Relaxed crystal structures

BaNi3FeO8 (C2/m), relaxed in r2SCAN+U:
{"group": "C2/m", "cell": {"a": 10.077, "b": 5.656, "c": 7.159, "beta": 118.02}, "sites": [["Ba", "2a", 0, 0, 0], ["Ni", "2c", 0, 0, 0.5], ["Ni", "4f", 0.25, 0.25, 0.5], ["Fe", "2d", 0, 0.5, 0.5], ["O", "4i", 0.2365, 0, 0.663], ["O", "4i", 0.2721, 0, 0.3433], ["O", "8j", 0.0395, 0.2374, 0.348]]}

Ni3Fe2TiO8 (P4332), relaxed in r2SCAN+U:
{"group": "P4_332", "cell": {"a": 8.352}, "sites": [["Fe", "8c", -0.0013, -0.0013, -0.0013], ["Ti", "4b", 0.625, 0.625, 0.625], ["Ni", "12d", 0.125, 0.378, 0.872], ["O", "8c", 0.3795, 0.3795, 0.3795], ["O", "24e", 0.1221, 0.111, 0.3783]]}

Ni3Co3O8 (R-3m), relaxed in r2SCAN+U:
{"group": "R-3m", "cell": {"a": 5.771, "c": 14.165}, "sites": [["Ni", "9d", 0.5, 0, 0.5], ["Co", "3a", 0, 0, 0], ["Co", "6c", 0, 0, 0.3718], ["O", "6c", 0, 0, 0.2397], ["O", "18h", 0.1514, 0.8486, 0.0834]]}

Ni12Fe11TiO32 (R-3m), relaxed in r2SCAN+U:
{"group": "R-3m", "cell": {"a": 11.757, "c": 14.434}, "sites": [["Ti", "3a", 0, 0, 0], ["Fe", "9e", 0.5, 0, 0], ["Fe", "6c", 0, 0, 0.3736], ["Fe", "18h", 0.4991, 0.5009, 0.3723], ["Ni", "18g", 0.2501, 0, 0.5], ["Ni", "18h", 0.2499, 0.7501, 0.4988], ["O", "6c", 0, 0, 0.2421], ["O", "18h", 0.4984, 0.5016, 0.2395], ["O", "18h", 0.9219, 0.0781, 0.0806], ["O", "18h", 0.4211, 0.5789, 0.0834], ["O", "36i", 0.4197, 0.0784, 0.0831]]}

Ni12Fe7O24 (C2/m), relaxed in r2SCAN+U:
{"group": "C2/m", "cell": {"a": 10.216, "b": 5.888, "c": 14.436, "beta": 89.98}, "sites": [["Ni", "2a", 0, 0, 0], ["Ni", "2b", 0, 0.5, 0], ["Ni", "4e", 0.25, 0.25, 0], ["Ni", "4f", 0.25, 0.25, 0.5], ["Ni", "4i", 0.8352, 0, 0.1666], ["Ni", "8j", 0.0824, 0.2473, 0.1669], ["Fe", "2d", 0, 0.5, 0.5], ["Fe", "4i", 0.3306, 0, 0.6682], ["Fe", "4i", -0.0011, 0, 0.373], ["Fe", "4i", 0.3342, 0, 0.2897], ["O", "4i", -0.0001, 0, 0.2422], ["O", "4i", 0.3343, 0, 0.4235], ["O", "4i", 0.3334, 0, 0.9158], ["O", "4i", 0.1502, 0, 0.0744], ["O", "8j", 0.9246, 0.2259, 0.0743], ["O", "4i", 0.8245, 0, 0.4163], ["O", "8j", 0.0845, 0.2649, 0.4171], ["O", "4i", 0.4905, 0, 0.7529], ["O", "8j", 0.7544, 0.2626, 0.7529]]}

Ni12Fe11TiO32 (R3m), relaxed in r2SCAN+U:
{"group": "R3m", "cell": {"a": 11.763, "c": 14.427}, "sites": [["Ti", "3a", 0, 0, 0.374], ["Fe", "3a", 0, 0, 0.001], ["Fe", "9b", 0.5012, 0.4988, -0.0012], ["Fe", "3a", 0, 0, 0.6277], ["Fe", "9b", 0.5002, 0.4998, 0.374], ["Fe", "9b", 0.4997, 0.5003, 0.6269], ["Ni", "18c", 0.2511, 0.0003, 0.5005], ["Ni", "9b", 0.25, 0.75, 0.5006], ["Ni", "9b", 0.7505, 0.2495, 0.5003], ["O", "3a", 0, 0, 0.2478], ["O", "3a", 0, 0, 0.7598], ["O", "9b", 0.4991, 0.5009, 0.2404], ["O", "9b", 0.5018, 0.4982, 0.7596], ["O", "9b", 0.9207, 0.0793, 0.084], ["O", "9b", 0.0789, 0.9211, 0.9169], ["O", "9b", 0.4187, 0.5813, 0.0828], ["O", "9b", 0.5794, 0.4206, 0.916], ["O", "18c", 0.4205, 0.0779, 0.0835], ["O", "18c", 0.5795, 0.9213, 0.918]]}

Ni12Fe11TiO32 (R32), relaxed in r2SCAN+U:
{"group": "R32", "cell": {"a": 11.772, "c": 14.374}, "sites": [["Ti", "3a", 0, 0, 0], ["Fe", "9e", 0.2542, 0, 0.5], ["Fe", "6c", 0, 0, 0.3772], ["Fe", "18f", 0.4974, 0.498, 0.3761], ["Ni", "9d", 0.5001, 0, 0], ["Ni", "9e", 0.7498, 0, 0.5], ["Ni", "18f", 0.2501, 0.7502, 0.4986], ["O", "6c", 0, 0, 0.2478], ["O", "18f", 0.5023, 0.5054, 0.2458], ["O", "18f", 0.9217, 0.0767, 0.0815], ["O", "18f", 0.4174, 0.5739, 0.09], ["O", "18f", 0.4183, 0.0794, 0.0861], ["O", "18f", 0.9285, 0.5842, 0.0901]]}
